Relaxed structures: Immm Nb3B4(001) on Pnma NiSi(011)

6 cells of Nb3B4(001) on 2 of NiSi(011), with [100] along [01-1]; the film is strained by +3.3% and +3.2% in the plane and −1.3% along its normal. The learned potential PET-MAD placed the film on the substrate, for up to three pairs of terminations. DFT then relaxed up to 6 Å on each side of the interface, with the rest of the substrate held and the rest of the film rigid, and the same atoms of each slab alone.

The interface (48 B, 36 Nb, 40 Ni and 40 Si atoms), relaxed in r2SCAN+rVV10:
164
Lattice="0 6.486 0 -10.218 0 0 0 0 40.32" pbc="T T F"
Si -8.537 4.678 6.848
Si -3.428 4.678 6.848
Si -9.343 1.439 6.857
Si -4.234 1.439 6.857
Ni -7.664 0.145 7.58
Ni -2.555 0.145 7.58
Ni -5.11 3.39 7.579
Ni -0.001 3.39 7.579
Ni -7.732 2.756 7.826
Ni -2.623 2.756 7.826
Ni -10.148 5.998 7.819
Ni -5.039 5.998 7.819
Si -6.041 1.446 8.502
Si -0.932 1.446 8.502
Si -6.731 4.692 8.499
Si -1.622 4.692 8.499
Si -9.281 2.918 9.564
Si -4.172 2.918 9.564
Si -8.6 6.159 9.563
Si -3.491 6.159 9.563
Ni -7.611 1.607 10.297
Ni -2.502 1.607 10.297
Ni -5.161 4.851 10.298
Ni -0.052 4.851 10.298
Ni -10.191 1.036 10.624
Ni -5.082 1.036 10.624
Ni -7.689 4.28 10.628
Ni -2.58 4.28 10.628
Si -6.03 2.966 11.409
Si -0.921 2.966 11.409
Si -6.741 6.21 11.407
Si -1.632 6.21 11.407
Si -8.578 1.331 12.35
Si -3.469 1.331 12.35
Si -9.304 4.574 12.35
Si -4.195 4.574 12.35
Ni -5.15 0.033 13.126
Ni -0.041 0.033 13.126
Ni -7.622 3.276 13.126
Ni -2.513 3.276 13.126
Ni -10.177 2.69 13.477
Ni -5.068 2.69 13.477
Ni -7.705 5.933 13.477
Ni -2.595 5.933 13.477
Si -6.749 1.392 14.253
Si -1.64 1.392 14.253
Si -6.023 4.635 14.253
Si -0.914 4.635 14.253
Si -8.605 3.019 15.22
Si -3.462 3.003 15.216
Si -9.322 6.262 15.231
Si -4.188 6.27 15.205
Ni -2.501 4.955 15.922
Ni -5.136 1.716 15.983
Ni -0.053 1.701 16.023
Ni -7.649 4.959 15.996
Ni -7.723 1.136 16.328
Ni -2.595 1.121 16.345
Ni -5.076 4.374 16.303
Ni -10.178 4.383 16.368
Si -6.75 3.08 17.055
Si -1.635 3.077 17.141
Si -6.035 6.321 17.059
Si -0.966 6.282 17.172
Si -3.474 4.624 17.943
Si -9.273 1.356 18.122
Si -4.222 1.394 18.136
Si -8.56 4.623 18.168
Ni -7.559 0.063 18.833
Ni -5.192 3.318 18.796
Ni -0.041 3.319 18.833
Ni -2.562 0.086 18.907
Ni -5.049 5.91 19.039
Ni -7.678 2.669 19.056
Ni -2.672 2.813 19.139
Ni -10.169 5.949 19.155
Si -0.892 1.461 19.692
Si -6.66 4.681 20.03
Si -6.075 1.445 20.062
Si -2.809 4.781 20.269
Nb -4.593 3.159 21.527
Nb -8.118 6.414 21.504
Nb -8.123 3.137 21.572
Nb -1.237 3.153 21.592
Nb -4.57 6.401 21.589
Nb -1.262 6.384 21.622
B -9.731 1.527 22.336
B -6.388 1.527 22.284
B -9.76 4.775 22.341
B -6.343 4.769 22.282
B -2.95 1.532 22.366
B -2.938 4.767 22.386
B -9.764 3.149 23.246
B -2.94 3.144 23.238
B -6.355 3.151 23.191
B -9.75 6.395 23.229
B -6.369 6.391 23.184
B -2.937 6.4 23.266
Nb -8.055 1.528 24.131
Nb -4.66 1.533 24.124
Nb -1.23 1.531 24.146
Nb -8.052 4.771 24.114
Nb -4.661 4.77 24.128
Nb -1.22 4.769 24.153
B -9.749 3.149 25.038
B -2.951 3.15 25.036
B -6.354 3.151 25.008
B -9.747 6.391 25.035
B -6.354 6.394 25.006
B -2.95 6.393 25.043
B -9.75 1.528 25.995
B -6.352 1.528 25.981
B -2.948 1.53 25.993
B -9.747 4.772 25.992
B -6.353 4.772 25.978
B -2.948 4.77 25.994
Nb -8.053 3.15 26.697
Nb -4.647 3.15 26.697
Nb -1.241 3.15 26.697
Nb -8.053 6.393 26.697
Nb -4.647 6.393 26.697
Nb -1.241 6.393 26.697
Nb -9.757 1.528 28.518
Nb -6.351 1.528 28.518
Nb -2.945 1.528 28.518
Nb -9.757 4.771 28.518
Nb -6.351 4.771 28.518
Nb -2.945 4.771 28.518
B -8.054 3.148 29.217
B -4.648 3.148 29.217
B -1.242 3.148 29.217
B -8.054 6.391 29.217
B -4.648 6.391 29.217
B -1.242 6.391 29.217
B -8.055 1.527 30.17
B -4.649 1.527 30.17
B -1.242 1.527 30.17
B -8.055 4.77 30.17
B -4.649 4.77 30.17
B -1.242 4.77 30.17
Nb -9.756 3.148 31.073
Nb -6.35 3.148 31.073
Nb -2.944 3.148 31.073
Nb -9.756 6.391 31.073
Nb -6.35 6.391 31.073
Nb -2.944 6.391 31.073
B -8.055 1.528 31.946
B -4.649 1.528 31.946
B -1.243 1.528 31.946
B -8.055 4.771 31.946
B -4.649 4.771 31.946
B -1.243 4.771 31.946
B -8.055 3.148 32.88
B -4.649 3.148 32.88
B -1.243 3.148 32.88
B -8.055 6.391 32.88
B -4.649 6.391 32.88
B -1.243 6.391 32.88
Nb -9.758 1.526 33.547
Nb -6.351 1.526 33.547
Nb -2.945 1.526 33.547
Nb -9.758 4.769 33.547
Nb -6.351 4.769 33.547
Nb -2.945 4.769 33.547

The strained slab of Immm Nb3B4(001) alone (48 B and 36 Nb atoms), relaxed in r2SCAN+rVV10:
84
Lattice="0 6.486 0 -10.218 0 0 0 0 25.6" pbc="T T F"
Nb -8.061 3.149 6.841
Nb -4.655 3.149 6.841
Nb -1.249 3.149 6.841
Nb -8.061 6.392 6.841
Nb -4.655 6.393 6.841
Nb -1.249 6.392 6.841
B -9.764 1.528 7.493
B -6.358 1.528 7.493
B -2.952 1.528 7.493
B -9.764 4.771 7.493
B -6.358 4.771 7.493
B -2.952 4.771 7.493
B -9.764 3.149 8.406
B -6.358 3.149 8.405
B -2.952 3.149 8.405
B -9.764 6.392 8.405
B -6.358 6.392 8.405
B -2.952 6.392 8.406
Nb -8.061 1.528 9.331
Nb -4.655 1.528 9.331
Nb -1.249 1.528 9.331
Nb -8.061 4.771 9.331
Nb -4.655 4.771 9.331
Nb -1.249 4.771 9.331
B -9.764 3.149 10.224
B -6.358 3.149 10.224
B -2.952 3.149 10.224
B -9.764 6.392 10.224
B -6.358 6.392 10.224
B -2.952 6.392 10.224
B -9.764 1.528 11.183
B -6.358 1.528 11.183
B -2.952 1.528 11.183
B -9.764 4.771 11.184
B -6.358 4.771 11.183
B -2.952 4.771 11.183
Nb -8.061 3.149 11.889
Nb -4.655 3.149 11.889
Nb -1.249 3.149 11.889
Nb -8.061 6.392 11.889
Nb -4.655 6.392 11.889
Nb -1.249 6.392 11.889
Nb -9.764 1.528 13.711
Nb -6.358 1.528 13.711
Nb -2.952 1.528 13.711
Nb -9.764 4.771 13.711
Nb -6.358 4.771 13.711
Nb -2.952 4.771 13.711
B -8.061 3.148 14.41
B -4.655 3.148 14.41
B -1.249 3.148 14.41
B -8.061 6.391 14.41
B -4.655 6.391 14.41
B -1.249 6.391 14.41
B -8.062 1.526 15.362
B -4.656 1.526 15.362
B -1.25 1.526 15.362
B -8.062 4.769 15.362
B -4.656 4.769 15.362
B -1.25 4.769 15.362
Nb -9.764 3.148 16.266
Nb -6.358 3.148 16.266
Nb -2.952 3.148 16.266
Nb -9.764 6.391 16.266
Nb -6.358 6.391 16.266
Nb -2.952 6.391 16.266
B -8.062 1.527 17.139
B -4.656 1.527 17.139
B -1.25 1.527 17.139
B -8.062 4.77 17.139
B -4.656 4.77 17.139
B -1.25 4.77 17.139
B -8.063 3.147 18.072
B -4.657 3.147 18.072
B -1.251 3.147 18.072
B -8.063 6.39 18.072
B -4.657 6.39 18.072
B -1.251 6.39 18.072
Nb -9.765 1.525 18.74
Nb -6.359 1.525 18.74
Nb -2.953 1.525 18.74
Nb -9.765 4.768 18.74
Nb -6.359 4.768 18.74
Nb -2.953 4.768 18.74
